Relaxed structures: InAs0.875Sb0.125/In0.5Al0.5As0.5Sb0.5 on In0.625Al0.375As(001)

Each layer is strained to the substrate's lattice, and an alloy is one quasirandom cell.

Bulk InAs0.875Sb0.125, strained in its (001) plane (InAs0.875Sb0.125), relaxed in r2SCAN+rVV10:
{"group": "C2", "cell": {"a": 11.856, "b": 11.856, "c": 12.75, "beta": 90.0}, "sites": [["As", "4c", 0.1229, 0.1257, 0.6229], ["As", "4c", 0.1229, 0.1245, 0.1271], ["As", "4c", 0.1243, 0.3728, 0.377], ["As", "4c", 0.1243, 0.8776, 0.8723], ["As", "4c", 0.1256, 0.8772, 0.3771], ["As", "4c", 0.1262, 0.3723, 0.8732], ["As", "4c", 0.1273, 0.6244, 0.6229], ["In", "2a", 0, 0.0003, 0], ["In", "2a", 0, 0.4888, 0], ["In", "2b", 0, 0.0016, 0.5], ["In", "2b", 0, 0.5, 0.5], ["In", "4c", 0.0009, 0.2492, 0.7488], ["In", "4c", 0.0051, 0.755, 0.7429], ["In", "4c", 0.2446, 0.9959, 0.7414], ["In", "4c", 0.2454, 0.2551, 0.0076], ["In", "4c", 0.2492, 0.2493, 0.5014], ["In", "4c", 0.2499, 0, 0.2499], ["Sb", "4c", 0.1268, 0.6256, 0.1268]]}

A superlattice of the two layers (12 Al, 33 As, 36 In and 15 Sb atoms), relaxed in r2SCAN:
96
Lattice="8.3835 0 0 0 8.3835 0 0 0 37.9625" pbc="T T T"
In 0.083 4.156 0.743
In 4.105 4.262 0.707
In 4.174 8.343 0.811
In 0.01 0.019 0.911
As 2.107 4.188 2.392
Sb 6.274 4.209 2.397
As 2.123 8.381 2.441
As 6.256 8.366 2.424
In 2.132 2.106 3.99
In 2.09 6.272 3.998
In 6.25 2.018 4.057
In 6.292 6.364 4.104
As 0.016 2.089 5.54
As 4.173 2.088 5.635
As 0.027 6.297 5.623
As 4.164 6.293 5.622
In 0.013 0.038 7.149
In 0.004 4.156 7.143
In 4.193 4.196 7.198
In 4.179 8.377 7.204
As 2.072 0.029 8.736
As 6.312 0.026 8.736
As 6.313 4.163 8.744
As 2.076 4.163 8.752
In 2.014 6.305 10.253
In 6.383 6.287 10.266
In 2.093 2.075 10.354
In 6.295 2.093 10.366
As 4.184 2.049 11.929
As 0.013 2.077 11.941
As 0.017 6.316 11.93
Sb 4.19 6.317 11.93
In 4.091 4.091 13.528
In 0.084 4.2 13.466
In 8.38 0.002 13.557
In 4.217 0.081 13.663
As 2.077 0.014 15.162
As 6.328 0.032 15.213
As 2.078 4.179 15.167
Sb 6.291 4.174 15.157
In 2.084 2.088 16.749
In 2.121 6.298 16.728
In 6.268 6.357 16.823
In 6.306 2.042 16.884
As 0.028 6.232 18.324
As 4.152 2.067 18.39
As 0.048 2.153 18.394
As 4.169 6.324 18.399
Al 0.086 4.214 19.72
Al 4.128 4.191 19.684
Al 4.174 0.009 19.784
In 0.017 8.359 19.875
As 2.124 4.22 21.098
Sb 6.283 4.142 21.225
As 6.146 0.04 21.275
As 2.239 8.36 21.264
Al 6.233 1.984 22.745
In 2.144 2.148 22.711
In 2.198 6.238 22.794
In 6.189 6.364 22.911
Sb 8.302 2.035 24.342
Sb 4.274 2.167 24.475
As 4.154 6.235 24.546
Sb 0.043 6.334 24.517
Al 4.216 4.302 26.009
In 8.315 4.126 26.141
In 4.145 8.316 26.134
In 0.094 0.065 26.287
Sb 2.215 4.104 27.689
As 2.172 0.067 27.846
Sb 6.125 4.237 27.819
Sb 6.258 8.351 27.938
Al 2.257 2.015 29.296
Al 6.118 2.135 29.398
In 2.127 6.325 29.375
Al 6.256 6.251 29.518
Sb 0.027 2.188 30.729
As 4.154 2.072 30.885
As 8.315 6.211 30.854
As 4.261 6.307 30.965
Al 4.117 4.178 32.243
Al 4.215 0.014 32.324
Al 0.094 4.281 32.331
In 8.317 8.336 32.383
As 2.134 4.241 33.691
As 2.202 8.352 33.707
Sb 6.268 4.119 33.795
As 6.139 0.05 33.878
In 2.103 2.091 35.216
In 2.209 6.312 35.335
Al 6.255 1.995 35.356
In 6.158 6.337 35.478
Sb 8.331 2.028 36.949
Sb 4.221 2.083 36.988
Sb 0.042 6.336 37.047
As 4.13 6.33 37.106
